Relaxed point defects in BaCu2GeTe4 (Ama2)

Each is one defect in a periodic cell, named by the atoms that it adds and removes. Nearby atoms may have rearranged, and its site needn't be the most stable one. Unless it was free, the lattice is the bulk crystal's, which may come from another functional.

One Te vacancy (Ba6Cu12Ge6Te23, charge +2), loosely relaxed in r2SCAN+rVV10:
47
Lattice="-11.7371 0 0 0 -11.9452 0 0 -5.9726 10.3655" pbc="T T T"
Ge -8.807 -9.046 0.095
Cu -7.399 -3.167 0.45
Cu -10.229 -3.143 0.449
Cu -4.338 -8.908 0.64
Cu -1.483 -8.915 0.669
Te -8.788 -1.14 1.443
Te -4.992 -2.938 1.548
Te -2.919 -6.935 1.592
Te -0.88 -2.938 1.557
Te -2.931 -10.928 1.682
Te -6.763 -9.21 1.744
Te -8.829 -4.943 1.693
Te -10.82 -9.251 1.786
Ba -5.827 -5.962 3.257
Ba -0.031 -5.967 3.29
Ge -2.928 -8.945 3.386
Ge -8.808 -2.888 3.438
Cu -4.303 -2.891 4.02
Cu -1.565 -2.886 4.031
Cu -10.151 -8.81 4.214
Cu -7.455 -8.822 4.187
Te -6.748 -3.036 5.049
Te -4.992 -8.939 5.05
Te -0.892 -8.946 5.072
Te -10.869 -3.009 5.054
Te -2.948 -12.908 5.192
Te -8.788 -6.807 5.178
Te -2.933 -4.914 5.179
Ge -8.786 -9.138 6.5
Ba -11.66 -11.934 6.814
Ba -5.967 -11.932 6.794
Ge -2.943 -14.92 6.948
Cu -10.172 -14.999 7.518
Cu -7.451 -14.982 7.502
Cu -4.402 -8.899 7.529
Cu -1.466 -8.891 7.555
Te -10.752 -8.929 8.348
Te -6.84 -8.927 8.36
Te -2.937 -6.953 8.432
Te -5.017 -14.828 8.545
Te -0.86 -14.839 8.55
Te -2.931 -10.887 8.581
Te -8.793 -5.018 8.613
Te -8.804 -13.035 8.72
Ba -5.795 -6.002 10.143
Ba -0.063 -6.011 10.135
Ge -2.934 -8.916 10.31

One Te vacancy (Ba6Cu12Ge6Te23, charge -2), relaxed in r2SCAN+rVV10:
47
Lattice="-11.7371 0 0 0 -11.9452 0 0 -5.9726 10.3655" pbc="T T T"
Cu -7.442 -3.083 0.54
Cu -4.301 -8.881 0.61
Cu -1.566 -8.882 0.635
Cu -10.105 -3.064 0.558
Te -2.938 -10.98 1.626
Te -2.942 -6.863 1.588
Te -5.03 -2.946 1.597
Te -0.835 -2.946 1.568
Te -8.781 -0.971 1.608
Te -10.879 -9.13 1.696
Te -6.727 -9.11 1.687
Te -8.786 -5.05 1.69
Ba -5.846 -5.963 3.33
Ba -0.015 -5.965 3.311
Ge -2.962 -8.971 3.358
Ge -8.814 -2.939 3.379
Cu -1.569 -2.87 4.032
Cu -10.152 -8.847 4.131
Cu -7.458 -8.793 4.124
Cu -4.292 -2.88 4.053
Te -0.856 -8.957 5.048
Te -2.935 -12.821 5.073
Te -5.048 -8.985 5.083
Te -2.942 -4.952 5.131
Te -10.864 -3.014 5.082
Te -6.756 -3 5.062
Te -8.833 -6.923 5.23
Ge -8.815 -9.324 6.575
Ba -11.689 -11.932 6.796
Ba -5.894 -11.935 6.845
Ge -2.935 -14.886 6.862
Cu -7.489 -14.99 7.545
Cu -4.316 -8.917 7.545
Cu -1.532 -8.908 7.519
Cu -10.129 -15.007 7.571
Te -10.802 -9.02 8.444
Te -6.808 -8.984 8.418
Te -2.917 -6.886 8.442
Te -5.033 -14.901 8.517
Te -0.843 -14.845 8.539
Te -8.809 -12.897 8.629
Te -2.93 -10.975 8.575
Te -8.789 -5.089 8.587
Ba -5.833 -6.017 10.18
Ba -0.004 -6.017 10.16
Ge -8.802 -14.954 10.342
Ge -2.945 -8.935 10.284

One Te vacancy (Ba6Cu12Ge6Te23, charge +1, atomic moments summing to 0.7 μB), loosely relaxed in r2SCAN+rVV10:
47
Lattice="-11.7371 0 0 0 -11.9452 0 0 -5.9726 10.3655" pbc="T T T"
Ge -8.804 -9.04 0.072
Cu -10.195 -3.133 0.458
Cu -7.414 -3.148 0.453
Cu -4.334 -8.904 0.636
Cu -1.507 -8.908 0.653
Te -4.995 -2.943 1.548
Te -8.788 -1.104 1.495
Te -2.927 -6.924 1.623
Te -0.868 -2.955 1.554
Te -2.929 -10.942 1.681
Te -6.76 -9.178 1.732
Te -8.813 -4.966 1.696
Te -10.832 -9.192 1.756
Ba -5.856 -5.958 3.288
Ba -0.016 -5.961 3.314
Ge -2.932 -8.963 3.38
Ge -8.804 -2.908 3.419
Cu -4.302 -2.886 4.016
Cu -1.568 -2.881 4.023
Cu -10.152 -8.815 4.195
Cu -7.463 -8.82 4.175
Te -4.993 -8.944 5.045
Te -10.861 -2.97 5.043
Te -6.754 -3.01 5.046
Te -0.895 -8.943 5.068
Te -2.943 -12.892 5.185
Te -8.796 -6.838 5.207
Te -2.936 -4.912 5.18
Ge -8.79 -9.235 6.482
Ba -11.661 -11.924 6.822
Ba -5.966 -11.924 6.806
Ge -2.943 -14.912 6.936
Cu -10.169 -15.007 7.509
Cu -7.457 -14.991 7.505
Cu -4.368 -8.905 7.518
Cu -1.477 -8.893 7.557
Te -10.753 -8.941 8.356
Te -6.828 -8.942 8.353
Te -5.018 -14.836 8.539
Te -0.861 -14.844 8.542
Te -2.933 -6.936 8.469
Te -2.931 -10.91 8.595
Te -8.801 -5.033 8.616
Te -8.809 -13.02 8.705
Ba -5.818 -6.003 10.145
Ba -0.039 -6.006 10.144
Ge -2.929 -8.93 10.304

One Ba vacancy (Ba5Cu12Ge6Te24, charge -2), relaxed in r2SCAN+rVV10:
47
Lattice="-11.7371 0 0 0 -11.9452 0 0 -5.9726 10.3655" pbc="T T T"
Cu -1.544 -8.902 0.544
Cu -10.192 -2.962 0.535
Cu -4.297 -8.92 0.584
Cu -7.451 -3.004 0.578
Te -10.89 -9.097 1.586
Te -6.752 -9.06 1.591
Te -2.938 -6.913 1.607
Te -4.975 -2.93 1.58
Te -0.841 -2.891 1.594
Te -8.833 -0.983 1.571
Te -2.893 -10.917 1.672
Te -8.8 -4.978 1.746
Ba -5.831 -5.993 3.276
Ba -0.032 -6.002 3.27
Ge -2.954 -8.961 3.378
Ge -8.773 -2.879 3.385
Cu -10.163 -8.994 4.018
Cu -7.44 -9.026 4.047
Cu -4.302 -2.905 4.042
Cu -1.571 -2.937 4.036
Te -2.926 -12.842 5.026
Te -0.897 -8.933 5.029
Te -10.834 -3.091 5.028
Te -4.987 -8.883 5.061
Te -8.805 -6.996 5.116
Te -6.75 -3.109 5.07
Te -8.822 -10.998 5.169
Te -2.943 -4.93 5.191
Ba -5.841 -11.971 6.723
Ba -0.043 -12.009 6.799
Ge -2.882 -14.857 6.861
Ge -8.844 -8.952 6.893
Cu -7.442 -15.123 7.547
Cu -10.153 -15.01 7.479
Cu -1.573 -8.887 7.474
Cu -4.291 -8.757 7.526
Te -0.854 -15.034 8.481
Te -4.967 -14.863 8.482
Te -8.77 -12.993 8.546
Te -10.892 -9.062 8.487
Te -6.749 -9.095 8.498
Te -2.951 -10.903 8.626
Te -2.814 -6.912 8.649
Te -8.904 -5.038 8.714
Ba -5.829 -5.995 10.138
Ge -8.844 -14.925 10.361
Ge -2.88 -8.927 10.36

One Cu vacancy (Ba6Cu11Ge6Te24, charge -1), relaxed in r2SCAN+rVV10:
47
Lattice="-11.7371 0 0 0 -11.9452 0 0 -5.9726 10.3655" pbc="T T T"
Cu -10.149 -3.034 0.543
Cu -7.453 -3.043 0.556
Cu -4.391 -8.868 0.669
Cu -1.473 -8.859 0.674
Te -4.985 -2.989 1.582
Te -0.873 -2.989 1.586
Te -2.936 -10.899 1.712
Te -10.762 -9.071 1.688
Te -6.851 -9.082 1.702
Te -2.941 -6.953 1.745
Te -8.805 -4.984 1.745
Te -8.797 -1.015 1.655
Ba -11.702 -6.066 3.378
Ba -5.895 -6.066 3.383
Ge -8.804 -2.938 3.449
Ge -2.931 -8.985 3.513
Cu -8.804 -8.948 3.475
Cu -4.297 -2.917 4.032
Cu -1.569 -2.913 4.039
Te -5.059 -9.017 4.957
Te -0.809 -9.008 4.97
Te -2.938 -12.903 5.127
Te -8.797 -6.9 5.135
Te -10.87 -3.058 5.065
Te -6.741 -3.065 5.062
Te -8.803 -10.92 5.214
Te -2.936 -4.937 5.215
Ba -11.735 -11.953 6.77
Ba -5.861 -11.953 6.786
Ge -8.79 -8.867 6.829
Ge -2.932 -14.907 6.938
Cu -4.293 -8.858 7.365
Cu -1.573 -8.855 7.383
Cu -10.164 -15.002 7.523
Cu -7.437 -15.014 7.522
Te -8.798 -12.93 8.522
Te -10.851 -8.99 8.462
Te -6.742 -8.996 8.478
Te -2.933 -6.902 8.508
Te -5.006 -14.871 8.566
Te -0.861 -14.857 8.566
Te -2.933 -10.861 8.588
Te -8.808 -5.041 8.638
Ba -5.839 -5.988 10.245
Ge -8.801 -14.882 10.294
Ge -2.929 -8.914 10.316
Ba -0.028 -5.985 10.255

One Ge vacancy (Ba6Cu12Ge5Te24, charge -2, atomic moments summing to 1.4 μB), loosely relaxed in r2SCAN+rVV10:
47
Lattice="-11.7371 0 0 0 -11.9452 0 0 -5.9726 10.3655" pbc="T T T"
Cu -10.221 -3.111 0.401
Cu -7.337 -3.111 0.407
Cu -4.315 -8.906 0.662
Cu -1.548 -8.886 0.666
Te -8.782 -4.934 1.609
Te -4.972 -2.983 1.606
Te -0.867 -2.955 1.593
Te -8.79 -1.091 1.555
Te -2.926 -10.957 1.724
Te -10.854 -9.117 1.668
Te -6.761 -9.104 1.673
Te -2.96 -6.905 1.72
Ba -11.646 -6.031 3.314
Ge -2.972 -8.972 3.447
Ba -5.981 -6.036 3.381
Ge -8.802 -2.969 3.416
Cu -4.257 -2.927 4.047
Cu -1.573 -2.893 4.053
Cu -10.165 -9.163 4.216
Cu -7.523 -9.135 4.216
Te -8.82 -11.27 4.84
Te -5.021 -8.88 5.103
Te -0.911 -8.856 5.077
Te -8.864 -7.064 5.065
Te -10.87 -3.089 5.063
Te -6.732 -3.07 5.055
Te -2.951 -12.867 5.164
Te -2.917 -4.939 5.219
Ba -11.602 -11.839 6.724
Ba -6.011 -11.841 6.777
Ge -2.934 -14.887 6.919
Cu -10.172 -15.014 7.518
Cu -7.433 -14.999 7.511
Cu -4.35 -8.868 7.616
Cu -1.484 -8.853 7.604
Te -10.725 -8.827 8.302
Te -6.852 -8.831 8.316
Te -0.87 -14.784 8.55
Te -2.927 -6.861 8.532
Te -5 -14.805 8.552
Te -8.817 -12.964 8.555
Te -2.919 -10.881 8.613
Te -8.792 -5.028 8.624
Ba -5.849 -6.025 10.183
Ba -0.001 -6.012 10.156
Ge -2.926 -8.907 10.326
Ge -8.808 -14.927 10.356

One Ge vacancy (Ba6Cu12Ge5Te24, charge -1, atomic moments summing to 0.7 μB), loosely relaxed in r2SCAN+rVV10:
47
Lattice="-11.7371 0 0 0 -11.9452 0 0 -5.9726 10.3655" pbc="T T T"
Cu -10.228 -3.13 0.417
Cu -7.348 -3.128 0.422
Cu -4.312 -8.914 0.651
Cu -1.558 -8.899 0.656
Te -10.863 -9.107 1.633
Te -6.754 -9.092 1.635
Te -4.975 -2.973 1.609
Te -0.871 -2.945 1.601
Te -2.936 -10.948 1.739
Te -2.955 -6.919 1.686
Te -8.789 -4.91 1.68
Te -8.796 -1.127 1.682
Ba -11.709 -6.029 3.296
Ba -5.903 -6.028 3.349
Ge -2.964 -8.962 3.46
Ge -8.802 -3.007 3.524
Cu -4.252 -2.921 4.047
Cu -7.491 -9.112 4.149
Cu -1.573 -2.888 4.057
Cu -10.16 -9.128 4.15
Te -8.815 -11.249 4.664
Te -8.834 -7.037 4.952
Te -5.016 -8.869 5.113
Te -0.895 -8.855 5.085
Te -10.882 -3.111 5.107
Te -6.715 -3.099 5.095
Te -2.948 -12.864 5.16
Te -2.919 -4.932 5.231
Ba -11.595 -11.853 6.708
Ba -6.024 -11.85 6.754
Ge -2.932 -14.876 6.923
Cu -7.431 -15.004 7.536
Cu -10.173 -15.019 7.55
Cu -4.398 -8.881 7.648
Cu -1.467 -8.853 7.616
Te -10.692 -8.829 8.317
Te -6.913 -8.823 8.33
Te -2.94 -6.884 8.531
Te -4.993 -14.8 8.553
Te -0.876 -14.778 8.55
Te -8.812 -12.963 8.578
Te -2.917 -10.874 8.617
Te -8.794 -5.041 8.629
Ba -0.018 -6.008 10.147
Ba -5.836 -6.008 10.174
Ge -8.809 -14.937 10.346
Ge -2.927 -8.91 10.336

One interstitial Te atom (Ba6Cu12Ge6Te25, charge -2), relaxed in r2SCAN+rVV10:
49
Lattice="-11.7371 0 0 0 -11.9452 0 0 -5.9726 10.3655" pbc="T T T"
Cu -4.32 -8.83 0.605
Cu -1.567 -8.838 0.588
Cu -7.424 -3.168 0.596
Cu -10.164 -3.074 0.615
Te -2.943 -6.829 1.542
Te -4.991 -2.929 1.533
Te -6.715 -9.106 1.636
Te -10.844 -8.944 1.553
Te -8.78 -1.069 1.602
Te -2.962 -10.847 1.672
Te -8.815 -5.079 1.708
Te -0.825 -2.644 1.706
Te -11.59 -12.117 3.141
Ba -5.844 -5.975 3.245
Ba -0.055 -5.959 3.211
Ge -2.941 -8.864 3.411
Ge -8.869 -3.028 3.465
Cu -10.178 -9.034 4.033
Cu -4.302 -2.941 3.991
Cu -7.437 -8.973 4.078
Cu -1.565 -2.942 4.153
Te -2.991 -12.894 5.04
Te -4.979 -8.851 5.111
Te -0.887 -8.807 5.089
Te -8.822 -6.954 5.065
Te -6.754 -3.128 5.052
Te -8.794 -10.956 5.198
Te -2.969 -4.966 5.181
Te -10.875 -3.325 5.212
Ba -0.036 -12.007 6.598
Ba -5.866 -11.967 6.694
Ge -2.988 -14.881 6.865
Ge -8.813 -8.891 6.897
Cu -7.449 -14.96 7.507
Cu -10.084 -14.964 7.583
Cu -4.232 -8.969 7.596
Cu -1.613 -8.98 7.576
Te -5.035 -14.864 8.533
Te -0.889 -14.82 8.494
Te -8.803 -12.861 8.508
Te -2.98 -11.143 8.456
Te -10.901 -9.136 8.546
Te -6.728 -9.039 8.51
Te -2.934 -6.887 8.493
Te -8.743 -16.945 8.688
Ba -0.024 -5.916 10.098
Ge -2.838 -9.063 10.233
Ba -5.777 -6.014 10.186
Ge -8.748 -14.809 10.327

One interstitial Ba atom (Ba7Cu12Ge6Te24, charge +2), loosely relaxed in r2SCAN+rVV10:
49
Lattice="-11.7371 0 0 0 -11.9452 0 0 -5.9726 10.3655" pbc="T T T"
Cu -4.218 -8.999 0.587
Cu -1.487 -8.869 0.589
Cu -10.137 -3.115 0.592
Cu -7.359 -3.005 0.595
Te -6.724 -9.08 1.508
Te -4.868 -2.968 1.512
Te -10.828 -9.177 1.61
Te -2.923 -6.955 1.604
Te -0.806 -2.875 1.611
Te -8.782 -0.995 1.566
Te -2.857 -11.01 1.69
Te -8.688 -5.008 1.701
Ba -11.696 -6.023 3.181
Ba -5.847 -12.012 3.286
Ba -5.784 -6.039 3.336
Ge -2.861 -8.976 3.374
Ge -8.777 -2.953 3.384
Cu -10.083 -9.071 4.049
Cu -7.445 -8.979 3.971
Cu -4.194 -3.032 3.988
Cu -1.527 -2.932 4.061
Te -4.941 -9.013 5.021
Te -0.794 -8.948 4.99
Te -10.828 -3.116 5.016
Te -6.696 -3.06 5.044
Te -8.76 -6.982 5.078
Te -2.946 -12.939 5.165
Te -2.86 -5.022 5.159
Te -8.683 -10.991 5.268
Ba -11.705 -12.006 6.694
Ge -2.875 -15.002 6.873
Ge -8.731 -8.88 6.893
Ba -5.775 -11.995 7.275
Cu -1.407 -8.876 7.446
Cu -10.166 -15.06 7.461
Cu -7.399 -15.051 7.513
Cu -4.208 -8.899 7.464
Te -2.811 -6.885 8.35
Te -4.922 -14.973 8.494
Te -0.838 -14.87 8.496
Te -10.774 -9.138 8.496
Te -6.678 -9.029 8.505
Te -8.801 -5.093 8.532
Te -8.822 -13.052 8.595
Te -2.781 -10.872 8.665
Ba -5.755 -6.036 9.784
Ba -11.723 -6.032 10.103
Ge -8.832 -15.032 10.293
Ge -2.782 -8.826 10.262

One interstitial Cu atom (Ba6Cu13Ge6Te24, charge +1), relaxed in r2SCAN+rVV10:
49
Lattice="-11.7371 0 0 0 -11.9452 0 0 -5.9726 10.3655" pbc="T T T"
Cu -4.4 -8.781 0.531
Cu -1.469 -8.787 0.531
Cu -10.145 -2.959 0.586
Cu -7.458 -2.969 0.591
Te -2.936 -10.891 1.622
Te -10.84 -9.085 1.599
Te -6.756 -9.117 1.609
Te -4.948 -2.929 1.569
Te -0.927 -2.936 1.574
Te -8.797 -0.952 1.643
Te -2.93 -6.991 1.657
Te -8.812 -4.951 1.727
Cu -2.923 -13.279 2.604
Ba -5.876 -6.027 3.272
Ba 0 -6.022 3.304
Ge -8.8 -2.896 3.411
Ge -2.934 -8.991 3.455
Cu -10.145 -9.028 4.045
Cu -7.452 -9.04 4.055
Cu -4.302 -2.897 4.072
Cu -1.572 -2.905 4.082
Te -0.866 -8.956 5.044
Te -5 -8.938 5.047
Te -10.864 -3.069 5.033
Te -6.744 -3.089 5.037
Te -8.796 -6.999 5.123
Te -2.932 -12.805 5.162
Te -8.808 -10.991 5.201
Te -2.939 -4.969 5.159
Ba -11.71 -11.986 6.798
Ba -5.888 -11.986 6.763
Ge -2.931 -14.94 6.858
Ge -8.799 -8.936 6.908
Cu -10.149 -15.01 7.482
Cu -7.446 -15.019 7.488
Cu -4.305 -8.907 7.496
Cu -1.563 -8.913 7.491
Te -4.997 -14.907 8.459
Te -0.866 -14.92 8.462
Te -10.866 -9.062 8.523
Te -6.737 -9.097 8.529
Te -2.928 -6.895 8.463
Te -8.792 -12.993 8.582
Te -2.933 -10.949 8.605
Te -8.806 -5.036 8.62
Ba -5.836 -6.002 10.134
Ge -2.936 -8.922 10.219
Ba -0.022 -5.999 10.159
Ge -8.794 -14.939 10.339

One interstitial Ge atom (Ba6Cu12Ge7Te24, charge +4), loosely relaxed in r2SCAN+rVV10:
49
Lattice="-11.7371 0 0 0 -11.9452 0 0 -5.9726 10.3655" pbc="T T T"
Cu -4.492 -8.675 0.514
Cu -1.374 -8.642 0.501
Cu -10.069 -2.944 0.55
Cu -7.484 -2.945 0.577
Te -2.918 -10.658 1.496
Te -5.012 -2.978 1.524
Te -0.863 -2.939 1.523
Te -10.828 -9.101 1.61
Te -6.771 -9.141 1.628
Te -8.787 -12.887 1.671
Te -2.935 -7.015 1.659
Te -8.819 -4.942 1.711
Ge -2.935 -13.258 2.628
Ba -5.928 -6.09 3.283
Ba -11.691 -6.047 3.336
Ge -8.801 -2.906 3.404
Ge -2.939 -8.961 3.549
Cu -10.164 -9.053 4.062
Cu -7.48 -9.027 4.059
Cu -4.338 -2.945 4.06
Cu -1.539 -2.946 4.055
Te -6.756 -3.14 5.031
Te -10.847 -3.038 5.022
Te -5.026 -8.957 5.065
Te -0.855 -8.966 5.065
Te -2.937 -4.977 5.071
Te -8.801 -10.973 5.189
Te -8.821 -7.019 5.154
Te -2.933 -12.877 5.318
Ba -11.629 -11.959 6.809
Ba -5.958 -11.97 6.804
Ge -2.934 -15.099 6.948
Ge -8.805 -8.947 6.929
Cu -10.126 -15.038 7.476
Cu -7.462 -15.012 7.472
Cu -4.299 -8.929 7.505
Cu -1.569 -8.908 7.502
Te -5.037 -14.903 8.458
Te -0.817 -14.902 8.452
Te -6.724 -9.057 8.535
Te -10.885 -9.043 8.531
Te -2.937 -6.898 8.502
Te -8.794 -13.015 8.609
Te -2.931 -10.972 8.592
Te -8.787 -5.036 8.583
Ba -11.686 -5.965 10.087
Ba -5.888 -5.986 10.107
Ge -2.944 -8.957 10.157
Ge -8.793 -14.966 10.351

One interstitial Ge atom (Ba6Cu12Ge7Te24, charge +2), relaxed in r2SCAN+rVV10:
49
Lattice="-11.7371 0 0 0 -11.9452 0 0 -5.9726 10.3655" pbc="T T T"
Cu -4.521 -8.489 0.489
Cu -10.071 -2.96 0.527
Cu -1.57 -8.946 0.643
Cu -7.426 -3.001 0.62
Te -10.815 -9.128 1.58
Te -6.719 -9.145 1.63
Te -2.891 -6.944 1.646
Te -4.992 -2.866 1.625
Te -0.871 -2.844 1.554
Te -8.796 -0.947 1.627
Te -8.828 -4.954 1.726
Te -2.849 -11.01 1.755
Ge -0.864 -12.448 3.215
Ba -5.852 -5.992 3.245
Ba -11.704 -6.051 3.333
Ge -2.899 -8.95 3.439
Ge -8.787 -2.888 3.399
Cu -10.073 -9.013 4.015
Cu -1.57 -2.905 4.038
Cu -7.424 -9.049 4.088
Cu -4.301 -2.885 4.076
Te -0.818 -9.02 5.012
Te -4.969 -8.916 5.037
Te -6.736 -3.075 5.024
Te -2.927 -12.859 5.148
Te -8.775 -6.991 5.125
Te -2.9 -4.944 5.124
Te -10.839 -3.085 5.065
Te -8.81 -10.994 5.214
Ba -5.878 -11.94 6.762
Ge -2.845 -14.986 6.911
Ba -11.705 -11.975 6.88
Ge -8.757 -8.93 6.904
Cu -1.568 -8.887 7.437
Cu -10.149 -15.003 7.518
Cu -7.442 -14.971 7.456
Cu -4.302 -8.888 7.501
Te -4.972 -14.879 8.432
Te -2.917 -6.875 8.433
Te -6.718 -9.086 8.543
Te -10.848 -9.042 8.485
Te -0.84 -14.845 8.562
Te -8.752 -12.987 8.608
Te -8.714 -5.027 8.564
Te -2.898 -10.876 8.704
Ba -11.678 -5.969 9.955
Ba -5.806 -5.994 10.133
Ge -8.756 -14.961 10.329
Ge -3.012 -8.818 10.285

One interstitial Ge atom (Ba6Cu12Ge7Te24, charge +3, atomic moments summing to 0.7 μB), loosely relaxed in r2SCAN+rVV10:
49
Lattice="-11.7371 0 0 0 -11.9452 0 0 -5.9726 10.3655" pbc="T T T"
Cu -4.526 -8.629 0.519
Cu -1.35 -8.601 0.508
Cu -10.081 -2.979 0.533
Cu -7.46 -2.973 0.561
Te -2.93 -10.616 1.42
Te -4.995 -2.987 1.544
Te -0.859 -2.938 1.545
Te -6.774 -9.153 1.646
Te -10.836 -9.118 1.637
Te -2.942 -6.924 1.604
Te -8.791 -0.958 1.615
Te -8.794 -4.947 1.712
Ge -2.938 -13.22 2.677
Ba -11.697 -6.062 3.315
Ba -5.917 -6.079 3.31
Ge -8.79 -2.893 3.387
Ge -2.943 -8.921 3.462
Cu -10.157 -9.017 4.089
Cu -7.468 -9.008 4.09
Cu -4.309 -2.986 4.086
Cu -1.56 -2.971 4.095
Te -5.001 -8.989 5.043
Te -0.881 -8.973 5.035
Te -10.844 -3.052 5.003
Te -6.751 -3.096 5.025
Te -2.926 -5.006 5.134
Te -8.808 -10.969 5.18
Te -8.812 -6.979 5.165
Te -2.935 -12.895 5.406
Ba -11.633 -11.97 6.796
Ba -5.984 -11.973 6.8
Ge -8.811 -8.931 6.91
Ge -2.932 -15.103 6.992
Cu -10.109 -15.035 7.447
Cu -7.483 -15.036 7.467
Cu -4.298 -8.923 7.494
Cu -1.575 -8.915 7.483
Te -5.068 -14.903 8.46
Te -0.789 -14.902 8.456
Te -10.891 -9.06 8.513
Te -6.729 -9.06 8.511
Te -2.935 -6.912 8.494
Te -8.803 -13.032 8.626
Te -2.931 -10.974 8.587
Te -8.799 -5.063 8.595
Ba -11.713 -5.98 10.104
Ba -5.859 -5.991 10.105
Ge -2.933 -8.969 10.176
Ge -8.801 -14.994 10.361

Te in place of one Ba atom (Ba5Cu12Ge6Te25, charge +2), loosely relaxed in r2SCAN+rVV10:
48
Lattice="-11.7371 0 0 0 -11.9452 0 0 -5.9726 10.3655" pbc="T T T"
Ge -8.776 -8.922 0.059
Te -10.997 -0.26 0.164
Cu -1.568 -8.884 0.462
Cu -10.173 -3.128 0.507
Cu -4.298 -8.934 0.584
Cu -7.529 -3.025 0.552
Te -10.948 -9.412 1.529
Te -2.888 -6.914 1.545
Te -2.863 -10.893 1.646
Te -6.698 -9.17 1.627
Te -5.06 -2.86 1.578
Te -0.889 -2.893 1.586
Te -8.871 -5.067 1.669
Te -8.721 -12.953 1.762
Ba -5.833 -6.013 3.158
Ge -2.964 -8.935 3.379
Ba -0.098 -6.02 3.413
Ge -8.919 -3.117 3.489
Cu -10.175 -9.16 3.922
Cu -1.632 -2.901 3.981
Cu -4.397 -2.842 4.028
Cu -7.356 -9.181 4.084
Te -8.8 -7.107 4.907
Te -2.955 -12.854 5.049
Te -0.899 -9.01 5.009
Te -6.808 -3.049 5.035
Te -4.962 -8.811 5.08
Te -3.013 -4.863 5.093
Te -10.938 -3.093 5.113
Te -8.895 -10.982 5.309
Ba -5.817 -11.862 6.696
Ge -2.95 -14.875 6.848
Ba -0.121 -12.004 6.927
Ge -8.784 -8.852 6.883
Cu -10.091 -14.939 7.503
Cu -7.426 -14.852 7.483
Cu -1.584 -8.844 7.468
Cu -4.227 -8.691 7.531
Te -0.878 -15.198 8.42
Te -5.019 -14.815 8.488
Te -6.744 -9.028 8.498
Te -10.887 -8.723 8.451
Te -8.824 -12.942 8.647
Te -2.768 -6.804 8.588
Te -8.878 -16.907 8.667
Te -2.949 -10.826 8.685
Ba -5.772 -5.97 10.033
Ge -2.968 -8.791 10.311

Te in place of one Cu atom (Ba6Cu11Ge6Te25, charge +3), loosely relaxed in r2SCAN+rVV10:
48
Lattice="-11.7371 0 0 0 -11.9452 0 0 -5.9726 10.3655" pbc="T T T"
Ge -2.923 -2.865 0.004
Cu -1.928 -8.917 0.365
Cu -4.415 -8.758 0.497
Cu -7.427 -3.06 0.682
Cu -10.189 -2.928 0.661
Te -11.106 -8.462 1.09
Te -6.731 -9.098 1.574
Te -2.995 -6.897 1.615
Te -4.983 -2.936 1.628
Te -8.807 -12.87 1.723
Te -0.894 -2.815 1.656
Te -2.999 -10.866 1.805
Te -8.872 -4.915 1.762
Ba -5.904 -5.968 3.254
Ba -0.109 -5.848 3.337
Te -9.823 -9.701 3.37
Ge -3.048 -8.862 3.467
Ge -8.821 -2.889 3.498
Cu -7.275 -9.422 4.076
Cu -4.307 -2.866 4.09
Cu -1.59 -2.878 4.136
Te -2.923 -12.745 4.901
Te -8.91 -7.299 4.942
Te -0.984 -8.795 5.033
Te -10.866 -3.057 5.115
Te -6.745 -3.107 5.069
Te -5.031 -8.847 5.168
Te -2.995 -4.945 5.181
Te -8.514 -11.268 5.59
Ge -2.898 -14.792 6.722
Ba -0.042 -11.935 6.75
Ba -5.577 -12.065 6.946
Ge -8.803 -9.017 7.024
Cu -7.369 -15.04 7.529
Cu -10.074 -14.927 7.515
Cu -1.589 -8.897 7.503
Cu -4.298 -8.945 7.656
Te -4.935 -15.111 8.438
Te -0.893 -14.875 8.417
Te -8.646 -12.927 8.541
Te -2.915 -6.887 8.502
Te -6.741 -9.101 8.601
Te -10.886 -9.041 8.573
Te -8.818 -5.029 8.634
Te -2.832 -10.915 8.778
Ge -8.758 -14.871 10.222
Ba -5.839 -6.046 10.198
Ba -0.055 -5.909 10.245

Te in place of one Cu atom (Ba6Cu11Ge6Te25, charge +1), loosely relaxed in r2SCAN+rVV10:
48
Lattice="-11.7371 0 0 0 -11.9452 0 0 -5.9726 10.3655" pbc="T T T"
Cu -1.712 -8.866 0.506
Cu -4.484 -8.942 0.553
Cu -10.266 -3.068 0.576
Cu -7.431 -3.078 0.76
Te -3.14 -6.838 1.297
Te -11.014 -9.078 1.498
Te -2.992 -10.928 1.65
Te -0.934 -2.713 1.626
Te -8.866 -1.056 1.647
Te -6.841 -9.165 1.666
Te -8.884 -5.033 1.688
Te -4.954 -2.941 1.678
Ba -0.352 -5.827 2.898
Ge -3.045 -8.837 3.201
Ba -5.865 -6.029 3.194
Ge -8.864 -3.003 3.412
Te -9.739 -7.879 4.027
Cu -4.293 -2.958 4.124
Cu -1.573 -2.905 4.115
Cu -7.435 -9.02 4.177
Te -0.946 -8.945 4.851
Te -2.938 -12.863 5.045
Te -4.963 -9.021 5.019
Te -6.782 -3.169 5.006
Te -10.894 -3.274 5.064
Te -2.972 -5.007 5.185
Te -8.624 -11.108 5.397
Te -8.021 -6.861 6.034
Ba -11.729 -11.996 6.651
Ge -2.954 -14.911 6.825
Ba -5.71 -12.107 6.84
Ge -8.574 -9.178 7.186
Cu -1.578 -8.789 7.306
Cu -7.51 -15.037 7.436
Cu -10.174 -14.997 7.484
Cu -4.303 -8.869 7.481
Te -5.051 -15.09 8.436
Te -0.903 -14.853 8.463
Te -8.781 -12.977 8.492
Te -10.85 -9.068 8.459
Te -2.949 -6.901 8.464
Te -2.8 -10.861 8.633
Te -8.825 -4.999 8.676
Te -6.547 -9.38 8.778
Ba -0.056 -5.982 10.073
Ba -5.876 -6.117 10.19
Ge -2.952 -8.872 10.33
Ge -8.874 -14.842 10.354
